Relaxed point defects in InAl2As3 (Cc)

Each is one defect in a periodic cell, named by the atoms that it adds and removes. Nearby atoms may have rearranged, and its site needn't be the most stable one. Unless it was free, the lattice is the bulk crystal's, which may come from another functional.

Co in place of one In atom (Al16As24CoIn7, atomic moments summing to 1.9 μB), relaxed in r2SCAN+rVV10:
48
Lattice="-5.8972 6.152 6.688 -5.8972 -6.152 6.688 8.29 6.152 6.6902" pbc="T T T"
As 0.046 1.152 2.391
In -1.141 -1.022 3.278
As -4.813 1.007 5.822
As -1.109 3.201 5.782
As -4.752 -3.134 5.906
As -1.125 -1.153 5.917
As 2.445 5.013 5.953
As -4.779 5.192 6.049
Al -2.398 5.134 6.638
Al -5.863 -1.069 6.667
In -2.324 1.051 6.691
Al 1.194 3.042 6.681
Al -5.861 3.076 6.67
Al 4.778 5.147 6.71
As -2.261 -3.204 9.127
As -5.989 -1.014 9.13
As -5.813 2.948 9.145
As -2.437 5.125 9.116
As 1.281 2.931 9.159
As 4.636 5.109 9.182
As -2.258 1.133 9.329
As 1.259 7.29 9.298
Al -3.537 7.169 9.94
Al -7.063 -3.055 9.984
In -3.513 -1.07 10.02
Al -7.065 1.021 10.009
Al -3.514 3.111 10.033
In 0.036 5.082 10.022
Al 0.068 1.018 10.11
Al 3.561 3.081 10.104
Al 3.588 7.162 10.056
As -3.659 7.165 12.436
As -7.172 1.008 12.47
As -3.429 3.197 12.503
As 0.102 9.356 12.509
As 0.091 1.007 12.615
As 0.079 5.005 12.642
Al -8.295 3.021 13.336
In -1.165 7.206 13.33
Co 2.375 1.05 13.386
In -4.694 1.057 13.363
Al -1.12 3.011 13.396
Al -4.695 5.122 13.363
As -4.792 5.146 15.841
As -1.1 2.966 15.878
As -1.111 7.291 15.965
Al -5.867 3.116 16.726
In -2.331 5.119 16.787

Co in place of one In atom (Al16As24CoIn7, charge +2, atomic moments summing to 1.8 μB), relaxed in r2SCAN+rVV10:
48
Lattice="-5.8972 6.152 6.688 -5.8972 -6.152 6.688 8.29 6.152 6.6902" pbc="T T T"
As 0.08 1.15 2.359
In -1.126 -1.039 3.252
As -4.79 1.016 5.807
As -1.118 3.216 5.756
As -4.815 -3.115 5.947
As -1.14 -1.184 5.9
As 2.466 5.036 5.957
As -4.838 5.179 6.085
Co -5.885 -5.103 6.688
Al -5.875 -1.013 6.664
In -2.291 1.046 6.659
Al -5.882 3.034 6.677
Al 1.198 3.065 6.668
Al -2.395 5.141 6.658
Al 4.829 5.14 6.707
As -5.986 -0.991 9.139
As 1.267 2.949 9.149
As -2.45 5.118 9.132
As -2.273 -3.208 9.153
As -5.81 2.937 9.154
As 4.639 5.104 9.189
As -2.266 1.132 9.302
As 1.251 7.286 9.314
Al -7.051 -3.036 9.951
In -3.501 -1.057 10.004
Al -7.074 1.028 10.018
Al -3.509 3.094 10.032
In 0.034 5.087 10.016
Al -3.518 7.161 9.984
Al 3.596 7.163 10.026
Al 0.07 1.017 10.052
Al 3.533 3.076 10.104
As -7.179 1.006 12.488
As -3.409 3.171 12.513
As -3.681 7.165 12.464
As 0.094 9.333 12.513
As 0.151 1.013 12.563
As 0.066 5.037 12.649
In -4.688 1.053 13.365
Al -8.306 3 13.373
Al -1.078 3.023 13.395
Al -4.685 5.098 13.354
In -1.194 7.215 13.364
As -4.804 5.13 15.833
As -1.099 2.973 15.88
As -1.129 7.288 16.001
Al -5.871 3.112 16.729
In -2.351 5.118 16.787

Co in place of one In atom (Al16As24CoIn7, charge -2, atomic moments summing to 1.8 μB), loosely relaxed in r2SCAN+rVV10:
48
Lattice="-5.8972 6.152 6.688 -5.8972 -6.152 6.688 8.29 6.152 6.6902" pbc="T T T"
As 0.058 1.17 2.293
In -1.104 -0.952 3.28
As -4.807 1.002 5.812
As -1.105 3.213 5.79
As -4.757 -3.097 5.879
As -1.13 -1.173 5.918
As 2.446 5.008 5.953
As -4.786 5.163 6.045
Co -5.808 -5.093 6.607
Al -2.428 -3.123 6.664
Al -5.865 -1.07 6.663
In -2.317 1.046 6.68
Al 1.192 3.038 6.7
Al -5.851 3.068 6.667
Al -2.431 5.115 6.664
Al 4.8 5.206 6.676
As -2.274 -3.222 9.148
As -6.002 -1.014 9.136
As -2.452 5.14 9.142
As -5.834 2.947 9.153
As 1.279 2.928 9.167
As 4.664 5.127 9.151
As -2.276 1.14 9.31
As 1.253 7.289 9.298
Al -7.029 -3.107 9.989
In -3.526 -1.068 10.017
Al -7.087 1.021 10.025
Al -3.535 3.111 10.033
In 0.022 5.076 10.033
Al -3.619 7.175 9.979
Al 3.594 7.161 10.039
Al 0.036 1.016 10.143
Al 3.576 3.122 10.107
As -7.187 1 12.49
As -3.432 3.198 12.507
As -3.654 7.157 12.463
As 0.099 9.361 12.511
As 0.183 1.012 12.597
As 0.07 5.001 12.649
In -4.708 1.053 13.362
Al -1.098 2.957 13.368
Al -4.712 5.117 13.388
In -1.165 7.21 13.357
As -4.791 5.148 15.848
As -1.078 2.951 15.856
As -1.127 7.287 15.979
Al -5.875 3.121 16.731
In -2.324 5.077 16.817

Co in place of one In atom (Al16As24CoIn7, charge -4), loosely relaxed in r2SCAN+rVV10:
48
Lattice="-5.8972 6.152 6.688 -5.8972 -6.152 6.688 8.29 6.152 6.6902" pbc="T T T"
As 0.093 1.191 2.204
In -1.086 -0.879 3.292
Al -1.107 3.005 3.292
As -4.806 1.028 5.803
As -1.072 3.23 5.799
As -4.786 -3.187 5.897
As 2.456 5.025 5.944
As -1.109 -1.171 5.953
As -4.836 5.338 6.109
Al -2.461 -3.113 6.647
Al -5.831 -1.108 6.62
Al -5.802 3.161 6.627
Al -2.468 5.117 6.64
In -2.315 1.061 6.665
Al 1.211 3.052 6.709
Al 4.82 5.256 6.652
As -2.275 -3.225 9.143
As -6.017 -1.024 9.112
As -5.854 2.984 9.132
As 4.676 5.118 9.133
As -2.458 5.153 9.131
As 1.3 2.924 9.17
As -2.296 1.156 9.301
As 1.27 7.307 9.292
In -3.545 -1.069 9.999
Al -7.076 1.032 10.008
Al -3.565 3.134 10.018
In 0.027 5.079 10.008
Al -3.64 7.175 9.986
Al 3.619 7.164 10.027
Al 0.031 1.022 10.147
Al 3.594 3.121 10.148
As -7.193 1.008 12.481
As -3.428 3.214 12.495
As -3.619 7.17 12.479
As 0.117 9.389 12.501
As 0.25 1.024 12.577
As 0.084 4.999 12.632
Co 2.42 1.109 13.332
Al -1.073 2.93 13.331
In -4.72 1.07 13.352
Al -4.696 5.134 13.402
In -1.122 7.223 13.375
As -1.041 2.941 15.816
As -4.761 5.165 15.859
As -1.125 7.275 15.994
Al -5.871 3.143 16.722
In -2.295 5.037 16.902

Co in place of one In atom (Al16As24CoIn7, charge -3, atomic moments summing to 1.5 μB), relaxed in r2SCAN+rVV10:
48
Lattice="-5.8972 6.152 6.688 -5.8972 -6.152 6.688 8.29 6.152 6.6902" pbc="T T T"
As 0.076 1.169 2.291
In -1.101 -0.935 3.284
Al -1.119 3.02 3.314
As -4.807 1.013 5.818
As -1.078 3.213 5.809
As -4.764 -3.118 5.88
As -1.117 -1.178 5.93
As 2.444 5.016 5.952
As -4.796 5.215 6.056
Al -5.855 -1.088 6.644
Al -5.84 3.105 6.647
Al -2.453 -3.122 6.661
In -2.319 1.046 6.666
Al 1.212 3.031 6.699
Al -2.45 5.109 6.656
Al 4.797 5.213 6.671
As -6.013 -1.034 9.125
As -5.846 2.956 9.142
As -2.458 5.139 9.139
As -2.265 -3.228 9.151
As 1.279 2.916 9.167
As 4.667 5.122 9.152
As -2.288 1.143 9.301
As 1.258 7.291 9.299
In -3.532 -1.074 10.007
Al -7.071 1.013 10.029
Al -3.548 3.112 10.029
In 0.019 5.067 10.028
Al -3.619 7.172 9.975
Al 3.599 7.161 10.046
Al 0.019 1.011 10.14
Al 3.578 3.122 10.119
As -7.208 1.003 12.498
As -3.434 3.2 12.506
As -3.626 7.152 12.467
As 0.1 9.373 12.519
As 0.16 1.015 12.582
As 0.079 4.992 12.652
Co 2.43 1.073 13.298
In -4.727 1.059 13.352
Al -1.098 2.955 13.362
Al -4.703 5.121 13.387
In -1.147 7.209 13.37
As -4.787 5.151 15.848
As -1.06 2.942 15.852
As -1.113 7.284 15.992
Al -5.873 3.128 16.737
In -2.317 5.059 16.836

Co in place of one In atom (Al16As24CoIn7, charge -1, atomic moments summing to 2.5 μB), loosely relaxed in r2SCAN+rVV10:
48
Lattice="-5.8972 6.152 6.688 -5.8972 -6.152 6.688 8.29 6.152 6.6902" pbc="T T T"
As 0.057 1.161 2.393
In -1.129 -1.008 3.286
As -4.805 1.004 5.81
As -1.112 3.221 5.791
As -4.751 -3.126 5.878
As -1.133 -1.171 5.915
As 2.446 5.007 5.946
As -4.782 5.187 6.033
Co -5.908 -5.093 6.7
Al -5.87 -1.071 6.667
In -2.317 1.049 6.677
Al 1.193 3.039 6.692
Al -5.862 3.073 6.672
Al -2.416 5.142 6.661
Al 4.782 5.166 6.695
As -2.264 -3.218 9.138
As -5.986 -1.012 9.134
As -5.814 2.942 9.148
As -2.44 5.138 9.134
As 1.28 2.928 9.159
As 4.65 5.121 9.167
As -2.272 1.139 9.306
As 1.256 7.29 9.294
Al -7.048 -3.068 10
In -3.512 -1.069 10.014
Al -7.073 1.02 10.013
Al -3.518 3.114 10.031
In 0.032 5.078 10.024
Al -3.569 7.172 9.984
Al 3.586 7.164 10.043
Al 0.043 1.015 10.106
Al 3.571 3.095 10.094
As -7.162 1.002 12.475
As -3.428 3.201 12.503
As -3.651 7.159 12.46
As 0.101 9.359 12.504
As 0.11 1.008 12.578
As 0.075 5.005 12.64
Al -8.305 3.01 13.347
In -1.16 7.21 13.347
In -4.69 1.055 13.363
Al -1.112 2.994 13.386
Al -4.708 5.118 13.378
As -4.788 5.146 15.839
As -1.087 2.958 15.869
As -1.108 7.288 15.963
Al -5.868 3.12 16.723
In -2.326 5.103 16.793

Co in place of one In atom (Al16As24CoIn7, charge +1, atomic moments summing to 1.2 μB), relaxed in r2SCAN+rVV10:
48
Lattice="-5.8972 6.152 6.688 -5.8972 -6.152 6.688 8.29 6.152 6.6902" pbc="T T T"
As 0.085 1.156 2.351
In -1.12 -1.038 3.254
As -4.782 1.013 5.806
As -1.114 3.226 5.76
As -4.811 -3.119 5.935
As -1.134 -1.181 5.894
As 2.47 5.037 5.94
As -4.835 5.188 6.069
Co -5.899 -5.102 6.691
Al -5.877 -1.016 6.671
In -2.287 1.051 6.667
Al -5.872 3.038 6.677
Al 1.203 3.071 6.665
Al 4.82 5.138 6.71
Al -2.404 5.154 6.657
As -2.263 -3.203 9.139
As -5.972 -0.99 9.129
As -5.798 2.935 9.147
As 1.278 2.95 9.139
As -2.434 5.122 9.121
As 4.65 5.11 9.182
As -2.247 1.137 9.304
As 1.26 7.294 9.296
Al -7.045 -3.028 9.958
In -3.495 -1.054 10.01
Al -7.069 1.026 10.014
Al -3.497 3.102 10.031
In 0.041 5.093 10.017
Al -3.509 7.164 9.965
Al 3.595 7.163 10.04
Al 0.083 1.019 10.053
Al 3.542 3.079 10.095
As -3.681 7.166 12.447
As -7.176 1.01 12.474
As -3.406 3.179 12.498
As 0.103 9.34 12.507
As 0.146 1.014 12.562
As 0.075 5.032 12.634
In -1.191 7.212 13.341
In -4.686 1.059 13.367
Al -8.305 3.001 13.364
Al -1.081 3.031 13.397
Al -4.69 5.099 13.351
As -4.791 5.132 15.825
As -1.09 2.968 15.876
As -1.116 7.295 15.977
Al -5.865 3.113 16.727
In -2.342 5.124 16.778
